Relaxed structures: F-43m BeSe(111)B on P21/m V2O5(001)

4 cells of BeSe(111)B on 2 of V2O5(001), with [1-10] along [010]; the film is strained by −1.0% and −2.6% in the plane and +0.8% along its normal. The learned potential PET-MAD placed the film on the substrate, for up to three pairs of terminations. DFT then relaxed up to 6 Å on each side of the interface, with the rest of the substrate held and the rest of the film rigid, and the same atoms of each slab alone.

The interface (32 Be, 60 O, 32 Se and 24 V atoms), relaxed in r2SCAN+rVV10:
148
Lattice="-7.0981 0 0 -3.549 -6.2482 0 0 0 60.48" pbc="T T F"
O -7.982 -4.368 7.869
O -4.433 -4.368 7.869
O -4.438 -0.365 9.251
O -0.889 -0.365 9.251
V -7.984 -4.764 9.373
V -4.435 -4.764 9.373
O -9.762 -4.739 9.986
O -6.213 -4.739 9.986
O -7.988 -2.866 10.115
O -4.439 -2.866 10.115
V -4.439 -1.341 10.671
V -0.89 -1.341 10.671
O -6.213 -1.039 11.132
O -2.664 -1.039 11.132
O -7.989 -5.428 11.614
O -4.439 -5.428 11.614
V -9.764 -5.114 12.059
V -6.215 -5.114 12.059
O -6.213 -3.585 12.588
O -2.664 -3.585 12.588
O -7.988 -1.719 12.76
O -4.439 -1.719 12.76
V -6.214 -1.681 13.364
V -2.665 -1.681 13.364
O -9.76 -6.097 13.49
O -6.211 -6.097 13.49
O -7.985 -4.295 14.861
O -4.436 -4.295 14.861
O -6.211 -2.102 14.871
O -2.662 -2.102 14.871
O -4.436 -0.3 16.242
O -0.887 -0.3 16.242
V -7.985 -4.694 16.386
V -4.436 -4.694 16.386
O -9.76 -4.689 16.986
O -6.211 -4.689 16.986
O -7.985 -2.823 17.14
O -4.436 -2.823 17.14
V -4.436 -1.274 17.672
V -0.887 -1.274 17.672
O -6.211 -0.961 18.143
O -2.662 -0.961 18.143
O -7.985 -5.398 18.586
O -4.436 -5.398 18.586
V -9.76 -5.086 19.057
V -6.211 -5.086 19.057
O -6.211 -3.537 19.588
O -2.662 -3.537 19.588
O -7.985 -1.671 19.743
O -4.436 -1.671 19.743
V -6.211 -1.665 20.343
V -2.662 -1.665 20.343
O -9.76 -6.059 20.487
O -6.211 -6.059 20.487
O -7.985 -4.258 21.858
O -4.436 -4.258 21.858
O -6.211 -2.064 21.868
O -2.662 -2.064 21.868
O -0.887 -0.257 23.26
O -4.436 -0.227 23.299
V -7.985 -4.59 23.38
V -4.436 -4.593 23.377
O -6.207 -4.638 23.987
O -2.666 -4.638 23.987
O -7.985 -2.76 24.139
O -4.436 -2.768 24.114
V -0.887 -1.201 24.65
V -4.436 -1.23 24.673
O -6.232 -0.955 25.211
O -2.641 -0.955 25.211
O -7.985 -5.309 25.631
O -4.436 -5.345 25.622
V -9.761 -4.962 26.014
V -6.21 -4.962 26.014
O -6.197 -3.455 26.595
O -2.676 -3.455 26.595
O -4.437 -1.542 26.648
O -7.986 -1.603 26.922
V -6.195 -1.487 27.298
V -2.679 -1.487 27.298
O -9.748 -5.983 27.492
O -6.223 -5.983 27.492
O -5.768 -1.987 28.829
O -3.107 -1.986 28.83
Be -4.438 -2.205 29.585
Se -9.758 -5.871 31.395
Se -6.22 -5.869 31.398
Se -7.988 -2.731 31.433
Se -4.438 -2.725 31.655
Be -4.433 -4.891 32.287
Be -7.979 -4.781 32.276
Be -6.288 -1.621 32.33
Be -2.577 -1.618 32.327
Se -7.983 -4.793 34.523
Se -4.434 -4.795 34.533
Se -6.215 -1.661 34.559
Se -2.652 -1.661 34.557
Be -6.213 -3.74 35.304
Be -2.656 -3.74 35.303
Be -4.434 -0.607 35.308
Be -0.885 -0.607 35.323
Se -6.208 -3.732 37.545
Se -2.659 -3.732 37.545
Se -4.434 -0.608 37.545
Se -0.885 -0.608 37.545
Be -9.757 -5.806 38.31
Be -6.208 -5.806 38.31
Be -7.983 -2.682 38.31
Be -4.434 -2.682 38.31
Se -9.758 -5.815 40.543
Se -6.208 -5.815 40.543
Se -7.983 -2.691 40.543
Se -4.434 -2.691 40.543
Be -7.983 -4.765 41.309
Be -4.434 -4.765 41.309
Be -6.208 -1.641 41.309
Be -2.659 -1.641 41.309
Se -7.983 -4.774 43.542
Se -4.434 -4.774 43.542
Se -6.208 -1.649 43.542
Se -2.659 -1.649 43.542
Be -6.208 -3.724 44.308
Be -2.659 -3.724 44.308
Be -4.434 -0.6 44.308
Be -0.885 -0.6 44.308
Se -6.208 -3.732 46.541
Se -2.659 -3.732 46.541
Se -4.434 -0.608 46.541
Se -0.885 -0.608 46.541
Be -9.757 -5.806 47.307
Be -6.208 -5.806 47.307
Be -7.983 -2.682 47.307
Be -4.434 -2.682 47.307
Se -9.765 -5.802 49.525
Se -6.202 -5.801 49.526
Se -7.984 -2.664 49.524
Se -4.434 -2.673 49.526
Be -7.983 -4.744 50.239
Be -4.435 -4.745 50.334
Be -6.209 -1.622 50.334
Be -2.661 -1.622 50.334
Se -7.989 -4.733 52.53
Se -4.44 -4.855 52.567
Be -6.11 -3.619 52.635
Be -2.772 -3.619 52.635
Se -6.329 -1.548 52.566
Se -2.551 -1.549 52.565
Be -4.441 -0.681 52.636

The strained slab of F-43m BeSe(111)B alone (32 Be and 32 Se atoms), relaxed in r2SCAN+rVV10:
64
Lattice="-7.0981 0 0 -3.549 -6.2482 0 0 0 34.56" pbc="T T F"
Be -0.888 -0.633 6.592
Se -9.736 -5.83 6.721
Se -6.237 -5.831 6.721
Se -7.986 -2.723 6.727
Se -4.437 -2.721 6.697
Be -4.437 -4.671 7.615
Be -6.101 -1.732 7.625
Be -2.773 -1.732 7.625
Be -7.986 -4.786 7.69
Se -4.437 -4.782 9.841
Se -6.209 -1.66 9.846
Se -2.665 -1.66 9.846
Se -7.986 -4.782 9.862
Be -6.196 -3.723 10.616
Be -2.679 -3.723 10.616
Be -4.437 -0.624 10.617
Be -0.888 -0.607 10.606
Se -6.212 -3.725 12.838
Se -2.663 -3.725 12.838
Se -4.438 -0.601 12.838
Se -0.889 -0.601 12.838
Be -9.761 -5.799 13.603
Be -6.212 -5.799 13.603
Be -7.987 -2.675 13.603
Be -4.438 -2.675 13.603
Se -9.761 -5.808 15.837
Se -6.212 -5.808 15.837
Se -7.987 -2.684 15.837
Se -4.438 -2.684 15.837
Be -7.987 -4.758 16.602
Be -4.438 -4.758 16.602
Be -6.212 -1.634 16.602
Be -2.663 -1.634 16.602
Se -7.987 -4.766 18.836
Se -4.438 -4.766 18.836
Se -6.212 -1.642 18.836
Se -2.663 -1.642 18.836
Be -6.212 -3.716 19.601
Be -2.663 -3.716 19.601
Be -4.438 -0.592 19.601
Be -0.889 -0.592 19.601
Se -6.212 -3.725 21.835
Se -2.663 -3.725 21.835
Se -4.438 -0.601 21.835
Se -0.889 -0.601 21.835
Be -9.761 -5.799 22.6
Be -6.212 -5.799 22.6
Be -7.987 -2.675 22.6
Be -4.438 -2.675 22.6
Se -9.769 -5.794 24.819
Se -6.206 -5.794 24.819
Se -7.988 -2.657 24.817
Se -4.438 -2.666 24.82
Be -7.987 -4.737 25.532
Be -4.439 -4.738 25.627
Be -6.212 -1.615 25.628
Be -2.665 -1.615 25.627
Se -7.993 -4.726 27.823
Se -4.444 -4.848 27.861
Be -6.114 -3.612 27.929
Be -2.776 -3.612 27.929
Se -6.333 -1.541 27.859
Se -2.555 -1.541 27.859
Be -4.445 -0.674 27.929

The interface (32 Be, 60 O, 32 Se and 24 V atoms), relaxed in r2SCAN+rVV10:
148
Lattice="-7.0981 0 0 -3.549 -6.2482 0 0 0 60.48" pbc="T T F"
O -7.982 -4.368 6.639
O -4.433 -4.368 6.639
O -4.438 -0.365 8.02
O -0.889 -0.365 8.02
V -7.984 -4.764 8.143
V -4.435 -4.764 8.143
O -9.762 -4.739 8.755
O -6.213 -4.739 8.755
O -7.988 -2.866 8.885
O -4.439 -2.866 8.885
V -4.439 -1.341 9.441
V -0.89 -1.341 9.441
O -6.213 -1.039 9.902
O -2.664 -1.039 9.902
O -7.989 -5.428 10.383
O -4.439 -5.428 10.383
V -9.764 -5.114 10.829
V -6.215 -5.114 10.829
O -6.213 -3.585 11.358
O -2.664 -3.585 11.358
O -7.988 -1.719 11.53
O -4.439 -1.719 11.53
V -6.214 -1.681 12.134
V -2.665 -1.681 12.134
O -9.76 -6.097 12.26
O -6.211 -6.097 12.26
O -7.985 -4.295 13.631
O -4.436 -4.295 13.631
O -6.211 -2.102 13.641
O -2.662 -2.102 13.641
O -4.436 -0.3 15.012
O -0.887 -0.3 15.012
V -7.985 -4.694 15.156
V -4.436 -4.694 15.156
O -9.76 -4.689 15.756
O -6.211 -4.689 15.756
O -7.985 -2.823 15.91
O -4.436 -2.823 15.91
V -4.436 -1.274 16.441
V -0.887 -1.274 16.441
O -6.211 -0.961 16.912
O -2.662 -0.961 16.912
O -7.985 -5.398 17.356
O -4.436 -5.398 17.356
V -9.76 -5.086 17.827
V -6.211 -5.086 17.827
O -6.211 -3.537 18.358
O -2.662 -3.537 18.358
O -7.985 -1.671 18.512
O -4.436 -1.671 18.512
V -6.211 -1.665 19.112
V -2.662 -1.665 19.112
O -9.76 -6.059 19.256
O -6.211 -6.059 19.256
O -7.985 -4.258 20.627
O -4.436 -4.258 20.627
O -6.211 -2.064 20.637
O -2.662 -2.064 20.637
V -7.989 -4.595 22.149
V -4.441 -4.596 22.148
O -4.442 -0.235 22.061
O -0.895 -0.245 22.058
O -6.215 -4.631 22.761
O -2.67 -4.633 22.759
O -7.992 -2.76 22.907
O -4.443 -2.762 22.895
V -4.444 -1.22 23.443
V -0.894 -1.214 23.444
O -2.664 -0.952 23.975
O -6.224 -0.949 23.974
O -7.992 -5.312 24.398
O -4.444 -5.321 24.406
V -9.767 -4.953 24.782
V -6.219 -4.952 24.786
O -6.22 -3.453 25.397
O -2.668 -3.451 25.387
O -4.447 -1.566 25.496
O -0.895 -1.573 25.581
V -6.209 -1.486 26.079
V -2.688 -1.489 26.073
O -9.755 -5.984 26.252
O -6.233 -5.988 26.254
O -6.111 -1.964 27.679
O -2.792 -1.987 27.666
Be -6.509 -2.6 28.995
Be -2.377 -2.629 28.971
Se -9.705 -4.725 29.356
Se -6.205 -4.689 29.355
Se -0.92 -1.448 30.059
Be -4.412 -5.35 30.415
Be -7.951 -4.897 30.558
Se -7.926 -5.248 32.694
Se -4.377 -5.24 32.652
Se -6.142 -2.123 32.678
Se -2.584 -2.124 32.708
Be -4.378 -3.155 33.398
Be -7.904 -3.13 33.435
Be -6.168 -0.081 33.413
Be -2.581 -0.069 33.414
Se -7.925 -3.169 35.682
Se -4.376 -3.169 35.682
Se -6.15 -0.044 35.682
Se -2.601 -0.044 35.682
Be -6.15 -4.218 36.448
Be -2.601 -4.218 36.448
Be -4.375 -1.094 36.448
Be -0.826 -1.094 36.448
Se -6.15 -4.21 38.681
Se -2.601 -4.21 38.681
Se -4.376 -1.086 38.681
Se -0.827 -1.086 38.681
Be -7.925 -5.26 39.447
Be -4.375 -5.26 39.447
Be -6.15 -2.136 39.447
Be -2.601 -2.136 39.447
Se -7.925 -5.251 41.68
Se -4.376 -5.251 41.68
Se -6.15 -2.127 41.68
Se -2.601 -2.127 41.68
Be -7.925 -3.177 42.446
Be -4.375 -3.177 42.446
Be -6.15 -0.053 42.446
Be -2.601 -0.053 42.446
Se -7.925 -3.169 44.679
Se -4.376 -3.169 44.679
Se -6.15 -0.044 44.679
Se -2.601 -0.044 44.679
Be -6.15 -4.218 45.445
Be -2.601 -4.218 45.445
Be -4.375 -1.094 45.445
Be -0.826 -1.094 45.445
Se -6.15 -4.228 47.686
Se -2.602 -4.228 47.686
Se -4.376 -1.104 47.682
Se -0.827 -1.101 47.686
Be -7.925 -5.28 48.418
Be -4.377 -5.279 48.404
Be -6.152 -2.156 48.418
Be -2.6 -2.157 48.417
Se -7.93 -5.227 50.697
Se -6.209 -2.191 50.697
Se -2.552 -2.193 50.696
Se -4.381 -5.286 50.767
Be -4.381 -3.157 51.007
Be -6.105 -0.119 50.997
Be -2.658 -0.121 51.001
Be -7.93 -3.213 51.783
Se -7.91 -3.247 53.79

The strained slab of F-43m BeSe(111)B alone (32 Be and 32 Se atoms), relaxed in r2SCAN+rVV10:
64
Lattice="-7.0981 0 0 -3.549 -6.2482 0 0 0 38.4" pbc="T T F"
Se -6.144 -4.223 7.095
Se -2.656 -4.223 7.094
Se -0.851 -1.054 7.099
Be -4.4 -5.259 7.99
Be -7.949 -4.794 8.044
Be -6.564 -2.365 8.04
Be -2.237 -2.365 8.04
Se -7.948 -5.283 10.195
Se -4.398 -5.265 10.22
Se -6.157 -2.133 10.195
Se -2.64 -2.133 10.196
Be -7.947 -3.192 10.966
Be -4.398 -3.214 10.96
Be -6.19 -0.058 10.959
Be -2.606 -0.058 10.959
Se -7.945 -3.2 13.195
Se -4.396 -3.2 13.195
Se -6.171 -0.076 13.195
Se -2.622 -0.076 13.195
Be -6.17 -4.25 13.961
Be -2.621 -4.25 13.961
Be -4.396 -1.126 13.961
Be -0.847 -1.126 13.961
Se -6.171 -4.242 16.194
Se -2.622 -4.242 16.194
Se -4.396 -1.117 16.194
Se -0.847 -1.117 16.194
Be -7.945 -5.291 16.96
Be -4.396 -5.291 16.96
Be -6.17 -2.167 16.96
Be -2.621 -2.167 16.96
Se -7.945 -5.283 19.193
Se -4.396 -5.283 19.193
Se -6.171 -2.159 19.193
Se -2.622 -2.159 19.193
Be -7.945 -3.209 19.959
Be -4.396 -3.209 19.959
Be -6.17 -0.085 19.959
Be -2.621 -0.085 19.959
Se -7.945 -3.2 22.192
Se -4.396 -3.2 22.192
Se -6.171 -0.076 22.192
Se -2.622 -0.076 22.192
Be -6.17 -4.25 22.957
Be -2.621 -4.25 22.957
Be -4.396 -1.126 22.957
Be -0.847 -1.126 22.957
Se -6.171 -4.259 25.199
Se -2.623 -4.26 25.199
Se -4.396 -1.136 25.195
Se -0.847 -1.133 25.198
Be -7.946 -5.311 25.931
Be -4.397 -5.311 25.917
Be -6.173 -2.188 25.93
Be -2.62 -2.188 25.93
Se -7.95 -5.258 28.209
Se -6.23 -2.222 28.21
Se -2.572 -2.224 28.209
Se -4.402 -5.318 28.28
Be -4.402 -3.188 28.519
Be -6.126 -0.151 28.509
Be -2.678 -0.153 28.514
Be -7.951 -3.245 29.296
Se -7.931 -3.278 31.303
